La3FeNiAu2 (Cm)

La3FeNiAu2 was modelled from La3Ni2Au2 (C2/m; itself a constructed crystal) by replacing 50% of the Ni by Fe in an ordered pattern.

How was it computed?
PBEsol: plane-wave DFT (our DFT code), gave the structure
HSE06: hybrid DFT (our DFT code), relaxed for itself

Computing times, on virtual CPUs of a shared Intel Xeon server
Method | k-points | One run
PBEsol (our DFT code) | 10×10×5 | 2.2 min on 4 CPUs
r2SCAN (our DFT code) | 10×10×5 | 2 min on 8 CPUs
HSE06 (our DFT code) | 8×8×4 | 7 min on 16 CPUs
One run is the wall time to compute the 7-atom cell from scratch, at fixed geometry with those k-points, plus any analysis of its bands, orbitals and charges, which differs between methods.

HSE06 tends to make a metal's bands too wide and its moments too large, so a GGA is often nearer to measurement. Bulk La3FeNiAu2 was computed with parallel spins. At its relaxed geometry under PBEsol, the lower of two antiparallel starts ends about 15 meV per magnetic atom lower, so the moment, gap and stability given are not the ground state's.

Where are the atoms?
data_La3FeNiAu2
_symmetry_space_group_name_H-M 'Cm'
_symmetry_Int_Tables_number 8
_cell_length_a 11.082
_cell_length_b 3.963
_cell_length_c 8.047
_cell_angle_alpha 90
_cell_angle_beta 112.85
_cell_angle_gamma 90
loop_
_atom_site_label
_atom_site_fract_x
_atom_site_fract_y
_atom_site_fract_z
Fe1 0.2958 0 0.0565
Ni1 0.7014 0 0.9412
La1 0.0022 0 0.0013
La2 0.1835 0 0.6592
La3 0.8175 0 0.3429
Au1 0.4655 0 0.6697
Au2 0.534 0 0.3292

What is known of its stability?
At 0 K, PBEsol finds no imaginary vibration at the zone centre. Its PBEsol energy of mixing from La3Ni2Au2 and La3Fe2Au2 in the C2/m structure is +35 meV/atom.

What does the calculation predict?
Property | PBEsol | HSE06
Formation energy (eV/atom) | −0.439 | n/a
Spin moment per atom (μB) | 0.24 | 0.40
Volume per atom (Å³) | 23.26 | n/a

It has no band gap in PBEsol, and the states at the Fermi level are mainly La d and Fe d. It has none in HSE06 either. r2SCAN-L in the program VASP has no result, as it failed a test of convergence. OFR2 in the program VASP has no result, as it failed a test of convergence.